Relaxed point defects in Zn2MgTeSe2 (Cmc21)

Each is one defect in a periodic cell, named by the atoms that it adds and removes. Nearby atoms may have rearranged, and its site needn't be the most stable one. Unless it was free, the lattice is the bulk crystal's, which may come from another functional.

Mg in place of one Se atom (Mg9Se15Te8Zn16, charge +1, atomic moments summing to 0.4 μB), relaxed in r2SCAN+rVV10:
48
Lattice="0 -7.1944 6.7592 0 -7.1944 -6.7592 12.6123 0 0" pbc="T T T"
Mg 3.417 -6.73 -4.663
Se 8.557 -9.66 -4.306
Se 3.999 -9.447 -4.278
Te 12.601 -9.422 -4.311
Se 10.516 -6.038 -4.311
Te 6.227 -5.825 -4.227
Mg 0.452 -5.248 -3.83
Mg 6.359 -8.573 -3.586
Zn 10.382 -8.306 -3.392
Zn 8.717 -4.683 -3.377
Zn 2.015 -8.45 -3.063
Zn 4.087 -4.547 -3.129
Se 4.029 -11.919 -0.963
Te 0.026 -4.997 -0.995
Se 2.2 -1.103 -0.975
Te 12.52 -12.08 -0.885
Se 8.527 -11.951 -0.924
Se 10.366 -8.352 -0.938
Se 8.541 -4.759 -0.946
Se 10.375 -1.167 -0.934
Te 6.3 -8.531 -0.827
Se 4.077 -4.716 -0.753
Te 6.3 -1.327 -0.805
Se 2.188 -8.375 -0.706
Mg 0.01 -2.282 -0.377
Mg 6.278 -12.983 -0.302
Mg 6.333 -5.832 -0.214
Mg 12.532 -9.426 -0.124
Zn 10.354 -13.297 0
Zn 2.075 -13.179 -0.021
Zn 4.117 -9.704 0.017
Zn 8.536 -9.681 -0.011
Zn 10.416 -6.075 -0.047
Zn 2.16 -6.036 0.047
Zn 8.541 -2.49 -0.008
Zn 4.032 -2.391 -0.02
Se 8.519 -9.645 2.45
Se 10.41 -6.097 2.418
Se 4.081 -9.625 2.482
Se 2.214 -5.996 2.483
Te 6.298 -5.806 2.548
Te 0.039 -9.607 2.605
Mg 12.586 -4.942 3.116
Mg 6.311 -8.529 3.18
Zn 2.196 -8.3 3.33
Zn 10.417 -8.378 3.365
Zn 8.583 -4.75 3.372
Zn 4.076 -4.677 3.358

Mg in place of one Se atom (Mg9Se15Te8Zn16, charge -1, atomic moments summing to 0.5 μB), relaxed in r2SCAN+rVV10:
48
Lattice="0 -7.1944 6.7592 0 -7.1944 -6.7592 12.6123 0 0" pbc="T T T"
Mg 3.378 -6.62 -4.365
Se 8.51 -9.667 -4.31
Te 12.427 -9.723 -4.301
Se 3.951 -9.406 -4.26
Se 10.567 -6.048 -4.264
Te 6.208 -5.825 -4.173
Mg 6.31 -8.558 -3.662
Mg 0.694 -5.333 -3.717
Zn 10.379 -8.341 -3.437
Zn 8.637 -4.805 -3.401
Zn 1.454 -7.966 -3.278
Zn 3.227 -4.247 -3.269
Se 4.132 -11.894 -0.957
Se 2.239 -1.193 -0.986
Se 8.583 -11.982 -0.919
Te 6.352 -8.534 -0.877
Se 10.428 -8.404 -0.95
Se 2.205 -8.348 -0.857
Te 0.036 -5.003 -0.941
Se 8.579 -4.776 -0.939
Se 10.405 -1.184 -0.944
Te 0.035 -12.156 -0.773
Se 4.096 -4.702 -0.847
Te 6.33 -1.321 -0.826
Mg 6.316 -5.816 -0.295
Mg 0.024 -2.31 -0.306
Mg 6.334 -13.004 -0.181
Mg 0.028 -9.438 -0.127
Zn 10.45 -6.12 -0.054
Zn 2.286 -13.307 -0.028
Zn 8.561 -9.69 -0.024
Zn 4.098 -9.631 -0.006
Zn 2.243 -6.05 0.039
Zn 8.552 -2.496 -0.013
Zn 10.415 -13.323 0.056
Zn 4.089 -2.462 0.07
Se 8.553 -9.715 2.443
Se 4.214 -9.421 2.424
Se 10.36 -6.165 2.426
Se 2.244 -5.958 2.494
Te 6.311 -5.769 2.496
Te 0.077 -9.605 2.61
Mg 6.419 -8.462 3.172
Mg 12.562 -5.134 3.222
Zn 10.444 -8.439 3.342
Zn 2.261 -8.26 3.301
Zn 8.566 -4.755 3.364
Zn 4.099 -4.564 3.353

Mg in place of one Te atom (Mg9Se16Te7Zn16, charge +2), relaxed in r2SCAN+rVV10:
48
Lattice="0 -7.1944 6.7592 0 -7.1944 -6.7592 12.6123 0 0" pbc="T T T"
Se 4.084 -9.625 -4.257
Te 0 -9.493 -4.266
Se 8.529 -9.631 -4.249
Se 2.21 -6.047 -4.207
Se 10.413 -6.045 -4.197
Te 6.308 -5.832 -4.196
Mg 6.306 -8.531 -3.578
Zn 2.207 -8.368 -3.388
Zn 10.405 -8.369 -3.387
Zn 4.1 -4.685 -3.377
Zn 8.516 -4.686 -3.378
Mg 12.599 -5.373 -1.482
Se 4.068 -11.904 -0.897
Se 8.548 -11.909 -0.882
Se 2.177 -8.312 -0.906
Se 10.44 -8.309 -0.901
Se 4.057 -4.693 -0.908
Se 8.553 -4.684 -0.91
Se 2.235 -1.155 -0.878
Se 10.379 -1.16 -0.874
Te 0 -12.105 -0.79
Te 6.314 -8.494 -0.811
Te 6.305 -1.314 -0.814
Mg 0.003 -2.217 -0.264
Mg 6.305 -12.99 -0.212
Mg 6.308 -5.785 -0.219
Mg 0.003 -9.369 -0.059
Zn 2.31 -13.29 0.04
Zn 10.308 -13.296 0.048
Zn 4.095 -9.634 0.019
Zn 8.528 -9.638 0.028
Zn 10.109 -6.156 0.134
Zn 2.474 -6.15 0.123
Zn 4.106 -2.434 0.06
Zn 8.502 -2.428 0.069
Mg 0.006 -12.119 2.005
Se 4.078 -9.621 2.47
Se 8.526 -9.62 2.477
Se 2.221 -6.04 2.506
Se 10.391 -6.044 2.511
Te 6.31 -5.831 2.556
Te 12.61 -9.487 2.745
Mg 0 -4.962 3.132
Mg 6.3 -8.534 3.176
Zn 2.283 -8.316 3.429
Zn 10.325 -8.321 3.433
Zn 4.103 -4.696 3.404
Zn 8.515 -4.703 3.421

Mg in place of one Te atom (Mg9Se16Te7Zn16, charge +4), relaxed in r2SCAN+rVV10:
48
Lattice="0 -7.1944 6.7592 0 -7.1944 -6.7592 12.6123 0 0" pbc="T T T"
Se 4.183 -9.727 -4.268
Se 8.425 -9.728 -4.268
Te 12.61 -9.54 -4.303
Te 6.307 -5.812 -4.221
Se 2.128 -6.1 -4.116
Se 10.486 -6.098 -4.12
Mg 6.304 -8.483 -3.57
Zn 2.37 -8.497 -3.475
Zn 10.238 -8.493 -3.481
Zn 4.095 -4.706 -3.364
Zn 8.52 -4.707 -3.363
Mg 12.61 -7.234 -2.527
Se 2.04 -8.244 -0.971
Se 10.568 -8.246 -0.975
Se 4.062 -11.888 -0.858
Se 8.552 -11.887 -0.858
Se 4.05 -4.68 -0.918
Se 8.561 -4.676 -0.917
Se 2.33 -1.083 -0.858
Se 10.28 -1.081 -0.86
Te 6.304 -8.405 -0.808
Te 6.303 -1.317 -0.838
Te 0.004 -12.069 -0.728
Mg 12.611 -1.716 -0.251
Mg 6.307 -13.008 -0.232
Mg 6.306 -5.689 -0.179
Zn 2.305 -13.245 0.092
Zn 10.313 -13.241 0.087
Zn 4.21 -9.678 0.066
Zn 8.402 -9.675 0.065
Mg 12.61 -9.368 0.126
Zn 4.15 -2.441 0.059
Zn 8.46 -2.436 0.06
Zn 2.735 -6.269 0.198
Zn 9.874 -6.27 0.195
Mg 0.003 -11.985 2.094
Se 4.038 -9.644 2.477
Se 8.569 -9.643 2.478
Se 2.231 -6.022 2.507
Se 10.384 -6.022 2.501
Te 6.307 -5.907 2.58
Te 12.609 -9.425 2.891
Mg 6.303 -8.613 3.167
Mg 0.001 -5.02 3.203
Zn 2.315 -8.267 3.45
Zn 10.292 -8.265 3.448
Zn 4.135 -4.777 3.458
Zn 8.482 -4.778 3.458

Mg in place of one Te atom (Mg9Se16Te7Zn16, charge -2), relaxed in r2SCAN+rVV10:
48
Lattice="0 -7.1944 6.7592 0 -7.1944 -6.7592 12.6123 0 0" pbc="T T T"
Se 8.606 -9.654 -4.362
Te 0.223 -9.496 -4.379
Se 4.189 -9.644 -4.346
Se 10.542 -6.018 -4.311
Te 6.312 -5.854 -4.27
Se 2.177 -5.987 -4.244
Mg 6.371 -8.542 -3.627
Zn 10.578 -8.349 -3.513
Zn 8.589 -4.773 -3.455
Zn 2.366 -8.285 -3.373
Zn 4.077 -4.701 -3.299
Mg 0.037 -4.84 -3.112
Se 10.485 -8.308 -1.071
Se 8.517 -4.842 -1.018
Se 10.452 -1.162 -0.972
Te 0.047 -12.114 -0.914
Se 4.095 -12.006 -0.88
Se 8.591 -11.936 -0.92
Te 6.357 -8.541 -0.858
Se 2.341 -8.356 -0.948
Se 3.904 -4.833 -0.892
Se 2.14 -1.255 -0.896
Te 6.304 -1.341 -0.906
Mg 12.558 -2.867 -0.717
Mg 6.353 -13.029 -0.273
Mg 0.085 -9.375 -0.335
Mg 6.208 -5.774 -0.323
Mg 11.101 -5.813 -0.326
Zn 8.542 -2.53 -0.202
Zn 8.643 -9.605 -0.091
Zn 4.068 -2.571 -0.094
Zn 2.166 -13.341 0.04
Zn 10.491 -13.273 -0.024
Zn 4.111 -9.71 0.002
Zn 1.041 -6.393 0.24
Zn 10.698 -3.621 1.063
Se 8.61 -9.672 2.382
Te 0.105 -9.448 2.45
Se 10.435 -6.083 2.412
Se 4.141 -9.64 2.467
Se 2.388 -6.048 2.463
Te 6.377 -5.847 2.489
Mg 6.389 -8.567 3.077
Mg 0.119 -5.064 3.058
Zn 10.481 -8.343 3.336
Zn 2.293 -8.264 3.418
Zn 8.61 -4.785 3.376
Zn 4.162 -4.71 3.417

Mg in place of one Te atom (Mg9Se16Te7Zn16, charge -4), loosely relaxed in r2SCAN+rVV10:
48
Lattice="0 -7.1944 6.7592 0 -7.1944 -6.7592 12.6123 0 0" pbc="T T T"
Se 4.075 -9.657 -4.265
Se 8.547 -9.666 -4.271
Te 0.009 -9.358 -4.257
Se 2.165 -5.986 -4.232
Se 10.433 -5.986 -4.242
Te 6.295 -5.9 -4.206
Mg 6.312 -8.61 -3.585
Zn 10.422 -8.297 -3.361
Zn 2.201 -8.295 -3.333
Zn 4.071 -4.735 -3.305
Zn 8.525 -4.74 -3.307
Mg 12.596 -4.893 -2.965
Te 0.002 -12.513 -1.164
Se 2.106 -8.562 -0.899
Se 10.515 -8.619 -0.928
Se 4.051 -4.861 -0.891
Se 8.515 -4.874 -0.893
Se 2.286 -1.169 -0.867
Se 10.351 -1.162 -0.869
Se 4.09 -11.961 -0.824
Se 8.509 -11.965 -0.824
Te 6.308 -8.539 -0.792
Te 6.323 -1.397 -0.787
Zn 1.224 -4.727 -0.562
Zn 11.357 -4.691 -0.568
Mg 12.558 -6.98 -0.419
Mg 0.023 -10.007 -0.325
Mg 0.012 -2.391 -0.328
Mg 6.298 -13.084 -0.21
Mg 6.281 -5.788 -0.169
Zn 4.061 -2.612 -0.017
Zn 8.596 -2.626 -0.022
Zn 2.173 -13.295 0.079
Zn 10.434 -13.281 0.069
Zn 4.053 -9.674 0.077
Zn 8.558 -9.677 0.079
Mg 12.61 -4.957 2
Se 2.311 -6.088 2.415
Se 10.297 -6.097 2.412
Se 4.098 -9.644 2.528
Se 8.527 -9.647 2.529
Te 0.014 -9.489 2.464
Te 6.304 -5.831 2.629
Mg 6.313 -8.542 3.198
Zn 10.445 -8.25 3.427
Zn 2.196 -8.241 3.43
Zn 3.981 -4.768 3.461
Zn 8.627 -4.775 3.463

Mg in place of one Te atom (Mg9Se16Te7Zn16, charge +3, atomic moments summing to 0.3 μB), relaxed in r2SCAN+rVV10:
48
Lattice="0 -7.1944 6.7592 0 -7.1944 -6.7592 12.6123 0 0" pbc="T T T"
Se 4.135 -9.649 -4.256
Se 8.476 -9.647 -4.251
Te -0.001 -9.427 -4.238
Se 2.19 -6.04 -4.187
Se 10.428 -6.037 -4.183
Te 6.308 -5.79 -4.197
Mg 6.304 -8.475 -3.56
Zn 2.314 -8.381 -3.434
Zn 10.297 -8.38 -3.436
Zn 4.092 -4.667 -3.362
Zn 8.524 -4.666 -3.358
Mg 0 -6.8 -2.141
Se 4.079 -11.886 -0.88
Se 8.536 -11.888 -0.876
Se 2.13 -8.299 -0.919
Se 10.484 -8.297 -0.92
Se 4.039 -4.668 -0.906
Se 8.575 -4.662 -0.902
Se 2.295 -1.1 -0.879
Se 10.316 -1.103 -0.879
Te 6.305 -8.43 -0.803
Te 6.302 -1.308 -0.836
Te 0.001 -12.082 -0.724
Mg 6.306 -12.999 -0.209
Mg 6.308 -5.711 -0.212
Mg 0 -1.865 -0.23
Zn 4.145 -9.645 0.035
Zn 8.466 -9.645 0.034
Zn 2.315 -13.251 0.055
Zn 10.301 -13.254 0.058
Mg -0.001 -9.384 0.071
Zn 4.132 -2.419 0.068
Zn 8.475 -2.412 0.074
Zn 2.57 -6.184 0.154
Zn 10.046 -6.18 0.156
Mg 0.004 -11.986 2.152
Se 4.057 -9.608 2.468
Se 8.55 -9.607 2.47
Se 2.211 -5.98 2.505
Se 10.401 -5.98 2.507
Te 6.308 -5.841 2.559
Te 12.61 -9.376 2.826
Mg 6.303 -8.549 3.157
Mg 0 -4.924 3.204
Zn 2.309 -8.244 3.425
Zn 10.299 -8.245 3.426
Zn 4.123 -4.717 3.433
Zn 8.491 -4.715 3.437

Mg in place of one Te atom (Mg9Se16Te7Zn16, charge +1, atomic moments summing to 0.5 μB), relaxed in r2SCAN+rVV10:
48
Lattice="0 -7.1944 6.7592 0 -7.1944 -6.7592 12.6123 0 0" pbc="T T T"
Se 4.084 -9.631 -4.261
Se 8.531 -9.638 -4.255
Te -0.001 -9.507 -4.239
Se 2.228 -6.059 -4.215
Se 10.395 -6.054 -4.201
Te 6.31 -5.842 -4.221
Mg 6.307 -8.539 -3.577
Zn 4.114 -4.686 -3.362
Zn 8.502 -4.685 -3.355
Zn 2.213 -8.373 -3.346
Zn 10.398 -8.373 -3.34
Mg 12.585 -5.375 -1.288
Se 4.052 -11.914 -0.898
Se 8.562 -11.925 -0.885
Se 2.19 -8.286 -0.881
Se 10.419 -8.304 -0.874
Se 4.154 -4.695 -0.913
Se 8.449 -4.698 -0.906
Se 2.235 -1.186 -0.895
Se 10.39 -1.193 -0.884
Te 0.002 -12.123 -0.763
Te 6.309 -8.539 -0.811
Te 6.311 -1.283 -0.813
Mg 6.303 -12.971 -0.227
Mg 6.3 -5.847 -0.172
Mg 0.011 -2.263 -0.239
Mg 0.003 -9.362 -0.083
Zn 2.315 -13.327 0.045
Zn 4.063 -9.633 0.013
Zn 8.546 -9.648 0.025
Zn 2.259 -5.919 -0.028
Zn 10.319 -5.95 -0.01
Zn 4.129 -2.451 0.045
Zn 8.493 -2.453 0.049
Zn 10.307 -13.331 0.055
Mg 0.007 -12.135 2.056
Se 4.081 -9.626 2.468
Se 8.529 -9.625 2.479
Se 2.223 -6.032 2.453
Se 10.392 -6.041 2.467
Te 6.307 -5.841 2.592
Te 0.001 -9.488 2.74
Mg 0.001 -4.996 3.149
Mg 6.303 -8.547 3.178
Zn 2.287 -8.287 3.399
Zn 10.328 -8.296 3.412
Zn 4.074 -4.712 3.4
Zn 8.542 -4.72 3.412

Mg in place of one Te atom (Mg9Se16Te7Zn16, charge -1, atomic moments summing to 0.4 μB), relaxed in r2SCAN+rVV10:
48
Lattice="0 -7.1944 6.7592 0 -7.1944 -6.7592 12.6123 0 0" pbc="T T T"
Se 8.641 -9.677 -4.359
Te 0.206 -9.486 -4.359
Se 4.171 -9.662 -4.337
Se 10.529 -6.03 -4.255
Te 6.326 -5.864 -4.275
Se 2.209 -6.031 -4.246
Mg 6.375 -8.568 -3.657
Zn 10.575 -8.356 -3.446
Zn 8.576 -4.753 -3.429
Zn 4.089 -4.707 -3.355
Zn 2.362 -8.318 -3.348
Mg 0.086 -4.941 -3.134
Se 10.548 -8.312 -0.994
Se 8.508 -4.852 -0.992
Se 4.066 -11.999 -0.929
Se 8.599 -11.939 -0.925
Te 6.361 -8.56 -0.887
Se 2.29 -8.338 -0.923
Se 3.87 -4.825 -0.922
Te 6.265 -1.345 -0.905
Se 2.151 -1.244 -0.921
Se 10.42 -1.16 -0.936
Te 0.048 -12.154 -0.848
Mg 12.579 -2.734 -0.572
Mg 6.335 -13.01 -0.289
Mg 6.194 -5.816 -0.319
Mg 11.11 -5.825 -0.271
Mg 0.104 -9.461 -0.25
Zn 1.418 -5.972 -0.208
Zn 8.486 -2.525 -0.225
Zn 8.651 -9.608 -0.077
Zn 4.043 -2.557 -0.063
Zn 2.2 -13.347 0.044
Zn 10.464 -13.276 0.016
Zn 4.105 -9.701 -0.02
Zn 10.648 -3.612 1.028
Se 8.602 -9.661 2.394
Se 4.125 -9.64 2.445
Se 2.283 -6.064 2.356
Se 10.498 -6.11 2.417
Te 0.079 -9.53 2.54
Te 6.359 -5.85 2.484
Mg 6.37 -8.569 3.069
Mg 0.113 -5.012 3.158
Zn 10.467 -8.367 3.372
Zn 2.265 -8.275 3.372
Zn 4.082 -4.757 3.353
Zn 8.621 -4.81 3.365

Mg in place of one Te atom (Mg9Se16Te7Zn16, charge -3, atomic moments summing to 0.4 μB), loosely relaxed in r2SCAN+rVV10:
48
Lattice="0 -7.1944 6.7592 0 -7.1944 -6.7592 12.6123 0 0" pbc="T T T"
Se 4.065 -9.662 -4.275
Se 8.554 -9.669 -4.28
Te 0.006 -9.327 -4.215
Se 2.179 -6.008 -4.233
Se 10.423 -6.016 -4.244
Te 6.3 -5.897 -4.24
Mg 6.311 -8.613 -3.604
Zn 2.227 -8.302 -3.3
Zn 10.391 -8.311 -3.313
Zn 4.091 -4.737 -3.33
Zn 8.514 -4.742 -3.331
Mg 12.599 -5.031 -2.963
Te 0.002 -12.468 -1.159
Se 4.066 -11.966 -0.875
Se 8.538 -11.965 -0.882
Se 10.527 -8.586 -0.877
Se 2.09 -8.539 -0.861
Se 4.071 -4.827 -0.912
Se 8.511 -4.84 -0.913
Se 2.261 -1.172 -0.879
Se 10.36 -1.166 -0.885
Te 6.304 -8.555 -0.815
Te 6.315 -1.366 -0.803
Mg 12.576 -6.935 -0.62
Zn 1.338 -4.69 -0.45
Zn 11.259 -4.66 -0.465
Mg 6.302 -13.047 -0.248
Mg 0.017 -9.988 -0.218
Mg 6.288 -5.809 -0.19
Mg 0.003 -2.361 -0.231
Zn 4.074 -2.575 -0.025
Zn 8.56 -2.586 -0.03
Zn 2.171 -13.294 0.067
Zn 10.433 -13.287 0.055
Zn 4.052 -9.69 0.063
Zn 8.553 -9.692 0.068
Se 2.28 -6.117 2.335
Se 10.347 -6.12 2.324
Mg 0.008 -4.919 2.318
Se 4.087 -9.645 2.511
Se 8.529 -9.647 2.514
Te 0.005 -9.607 2.592
Te 6.307 -5.832 2.605
Mg 6.309 -8.546 3.179
Zn 2.174 -8.264 3.413
Zn 10.446 -8.268 3.406
Zn 3.963 -4.779 3.4
Zn 8.657 -4.787 3.392

Zn in place of one Se atom (Mg8Se15Te8Zn17, charge +2), relaxed in r2SCAN+rVV10:
48
Lattice="0 -7.1944 6.7592 0 -7.1944 -6.7592 12.6123 0 0" pbc="T T T"
Zn 3.241 -6.515 -4.579
Se 8.556 -9.655 -4.316
Se 4.111 -9.6 -4.31
Se 10.286 -6.095 -4.323
Te 6.261 -5.891 -4.282
Te 12.581 -9.428 -4.249
Mg 6.37 -8.604 -3.557
Mg 12.355 -4.845 -3.624
Zn 8.54 -4.685 -3.359
Zn 2.173 -8.619 -3.261
Zn 10.35 -8.336 -3.333
Zn 4.392 -4.467 -3.185
Se 4.096 -11.937 -0.934
Se 8.565 -11.942 -0.934
Se 2.249 -8.351 -0.883
Se 10.383 -8.359 -0.903
Te 0.015 -4.98 -0.909
Se 4.098 -4.767 -0.851
Se 8.539 -4.77 -0.924
Te 6.327 -1.362 -0.851
Se 2.232 -1.188 -0.912
Se 10.38 -1.18 -0.936
Te 6.327 -8.548 -0.816
Te 12.602 -12.128 -0.728
Mg 6.346 -13.037 -0.345
Mg 12.595 -2.266 -0.28
Zn 2.217 -13.273 -0.228
Mg 12.606 -9.392 -0.211
Mg 6.347 -5.857 -0.19
Zn 10.337 -13.326 -0.02
Zn 4.124 -9.677 -0.017
Zn 8.549 -9.694 0.007
Zn 2.199 -6.069 0.01
Zn 10.388 -6.091 0.001
Zn 4.12 -2.461 -0.019
Zn 8.545 -2.501 -0.008
Se 4.064 -9.606 2.445
Se 8.531 -9.644 2.456
Te 0.017 -9.401 2.544
Se 2.21 -6.011 2.466
Se 10.405 -6.034 2.459
Te 6.317 -5.832 2.563
Mg 6.323 -8.535 3.137
Mg 12.6 -4.951 3.225
Zn 4.091 -4.738 3.347
Zn 2.231 -8.277 3.389
Zn 10.363 -8.297 3.375
Zn 8.563 -4.711 3.373

Zn in place of one Se atom (Mg8Se15Te8Zn17, charge +4), relaxed in r2SCAN+rVV10:
48
Lattice="0 -7.1944 6.7592 0 -7.1944 -6.7592 12.6123 0 0" pbc="T T T"
Zn 4.889 -7.65 -5.69
Te 6.204 -5.897 -4.372
Se 8.504 -9.575 -4.255
Se 4.093 -9.549 -4.314
Se 10.24 -6.056 -4.291
Te 12.517 -9.35 -4.232
Mg 12.217 -4.731 -3.519
Mg 6.388 -8.598 -3.296
Zn 10.306 -8.27 -3.261
Zn 8.69 -4.564 -3.254
Zn 4.459 -4.467 -3.165
Zn 2.102 -8.838 -3.136
Se 4.116 -11.888 -0.959
Se 8.652 -11.852 -0.896
Se 10.328 -8.297 -0.853
Se 4.074 -4.902 -0.869
Se 8.488 -4.728 -0.874
Te 6.278 -1.402 -0.928
Se 2.203 -1.187 -0.864
Se 10.31 -1.147 -0.895
Se 2.185 -8.379 -0.823
Te 12.592 -4.933 -0.847
Te 12.562 -12.086 -0.723
Zn 2.184 -13.209 -0.642
Mg 6.434 -12.944 -0.633
Te 6.276 -8.535 -0.615
Mg 12.525 -2.223 -0.252
Mg 12.526 -9.364 -0.154
Mg 6.344 -5.838 -0.099
Zn 3.992 -2.662 -0.13
Zn 10.347 -13.317 0.023
Zn 2.111 -6.098 0.031
Zn 10.358 -6.044 0.04
Zn 4.027 -9.673 0.065
Zn 8.561 -9.65 0.107
Zn 8.546 -2.485 0.084
Se 3.936 -9.645 2.503
Se 8.444 -9.594 2.547
Se 2.166 -5.983 2.488
Se 10.368 -5.997 2.476
Te 12.539 -9.325 2.596
Te 6.37 -5.747 2.651
Mg 6.18 -8.472 2.922
Mg 12.536 -4.882 3.212
Zn 4.09 -4.81 3.333
Zn 2.146 -8.253 3.425
Zn 10.285 -8.227 3.428
Zn 8.653 -4.608 3.43

Zn in place of one Se atom (Mg8Se15Te8Zn17, charge -2), relaxed in r2SCAN+rVV10:
48
Lattice="0 -7.1944 6.7592 0 -7.1944 -6.7592 12.6123 0 0" pbc="T T T"
Zn 2.727 -6.164 -4.553
Se 8.453 -9.638 -4.29
Se 3.87 -9.431 -4.27
Te 12.44 -9.673 -4.223
Se 10.546 -6.045 -4.249
Te 6.201 -5.757 -4.125
Mg 6.191 -8.495 -3.699
Mg 0.501 -5.301 -3.474
Zn 10.345 -8.335 -3.419
Zn 8.57 -4.831 -3.425
Zn 1.613 -7.918 -3.34
Zn 3.49 -4.375 -3.237
Se 4.201 -11.891 -1.095
Se 2.236 -1.307 -1.113
Se 8.583 -11.988 -0.88
Te 6.364 -8.544 -0.905
Se 2.217 -8.366 -0.871
Se 10.439 -8.394 -0.921
Se 8.615 -4.765 -0.929
Se 10.415 -1.174 -0.912
Te 0.141 -12.252 -0.799
Te 0.027 -4.958 -0.769
Se 4.133 -4.711 -0.801
Te 6.325 -1.307 -0.809
Mg 6.362 -5.836 -0.327
Mg 0.047 -9.537 -0.217
Mg 0.038 -2.246 -0.213
Zn 2.534 -13.48 -0.079
Mg 6.3 -12.985 -0.119
Zn 4.11 -9.679 -0.055
Zn 10.49 -13.275 0.045
Zn 8.562 -9.688 -0.006
Zn 2.276 -6.089 0.04
Zn 10.435 -6.126 0.024
Zn 8.549 -2.49 0.001
Zn 4.06 -2.442 0.081
Se 4.235 -9.465 2.383
Te 0.049 -9.656 2.545
Se 8.558 -9.695 2.464
Se 10.369 -6.155 2.494
Se 2.267 -6.011 2.486
Te 6.36 -5.8 2.459
Mg 6.406 -8.464 3.179
Zn 2.252 -8.346 3.209
Mg 12.602 -5.119 3.211
Zn 4.144 -4.541 3.247
Zn 10.469 -8.455 3.37
Zn 8.55 -4.735 3.408

Zn in place of one Se atom (Mg8Se15Te8Zn17, charge -4), relaxed in r2SCAN+rVV10:
48
Lattice="0 -7.1944 6.7592 0 -7.1944 -6.7592 12.6123 0 0" pbc="T T T"
Zn 3.378 -6.51 -4.605
Te 12.551 -9.553 -4.31
Se 10.757 -6.04 -4.329
Se 3.94 -9.716 -4.216
Se 8.403 -9.546 -4.246
Te 6.527 -5.655 -4.007
Mg 0.938 -5.477 -3.917
Mg 6.033 -8.351 -3.738
Zn 10.409 -8.313 -3.485
Zn 8.868 -4.782 -3.464
Zn 3.422 -4.543 -3.26
Zn 2.002 -7.912 -3.246
Te 12.472 -12.088 -1.054
Se 4.018 -11.954 -0.983
Se 10.372 -8.354 -0.966
Te 0.073 -5.028 -0.954
Se 2.164 -1.167 -0.997
Se 8.392 -12 -0.85
Te 6.282 -8.528 -0.915
Se 8.636 -4.693 -0.916
Se 10.379 -1.145 -0.929
Se 2.181 -8.435 -0.754
Se 4.098 -4.717 -0.775
Te 6.264 -1.32 -0.766
Mg 6.358 -5.798 -0.371
Mg 0.009 -2.327 -0.305
Mg 12.56 -9.484 -0.17
Zn 10.386 -13.233 0.006
Zn 4.088 -9.734 0.027
Zn 8.498 -9.665 -0.042
Zn 10.47 -6.06 -0.028
Zn 8.526 -2.446 0.05
Mg 6.059 -13.034 0.067
Zn 2.26 -6.12 0.064
Zn 3.942 -2.441 0.122
Zn 1.987 -13.22 0.286
Se 8.595 -9.621 2.437
Se 10.35 -6.05 2.438
Te 6.419 -5.884 2.449
Se 4.217 -9.501 2.467
Se 2.244 -6.109 2.509
Te 12.593 -9.658 2.573
Mg 12.609 -5.003 2.974
Mg 6.407 -8.529 3.218
Zn 2.196 -8.433 3.324
Zn 10.47 -8.335 3.337
Zn 4.182 -4.767 3.343
Zn 8.515 -4.658 3.428

Zn in place of one Se atom (Mg8Se15Te8Zn17, charge +3, atomic moments summing to 0.6 μB), loosely relaxed in r2SCAN+rVV10:
48
Lattice="0 -7.1944 6.7592 0 -7.1944 -6.7592 12.6123 0 0" pbc="T T T"
Zn 4.271 -7.218 -5.649
Se 4.08 -9.553 -4.331
Se 8.518 -9.598 -4.28
Se 10.244 -6.071 -4.3
Te 6.254 -5.871 -4.338
Te 12.524 -9.424 -4.2
Mg 6.355 -8.578 -3.463
Mg 12.203 -4.721 -3.541
Zn 10.31 -8.286 -3.275
Zn 8.568 -4.628 -3.32
Zn 4.488 -4.443 -3.156
Zn 2.125 -8.845 -3.14
Se 4.125 -11.882 -1.01
Se 2.149 -1.282 -0.972
Se 8.685 -11.855 -0.906
Se 10.352 -8.305 -0.859
Te -0.001 -4.952 -0.874
Se 4.109 -4.87 -0.86
Se 8.502 -4.713 -0.897
Se 10.299 -1.154 -0.901
Te 6.298 -8.537 -0.753
Se 2.199 -8.388 -0.822
Te 6.182 -1.287 -0.777
Te 0.092 -12.187 -0.65
Mg 6.438 -12.882 -0.496
Zn 2.348 -13.358 -0.277
Mg 12.543 -9.435 -0.2
Mg 12.498 -2.257 -0.226
Mg 6.372 -5.866 -0.121
Zn 3.983 -2.615 -0.079
Zn 10.397 -13.31 0.013
Zn 4.09 -9.672 0.025
Zn 2.154 -6.093 0.005
Zn 10.376 -6.038 0.032
Zn 8.47 -2.452 0.045
Zn 8.539 -9.633 0.074
Se 4.018 -9.622 2.473
Se 8.452 -9.597 2.523
Te 12.54 -9.33 2.546
Se 2.197 -5.996 2.455
Se 10.39 -5.996 2.482
Te 6.367 -5.784 2.62
Mg 6.233 -8.477 3.153
Zn 2.173 -8.275 3.345
Mg 12.587 -4.96 3.285
Zn 4.102 -4.76 3.291
Zn 10.294 -8.242 3.416
Zn 8.622 -4.634 3.414
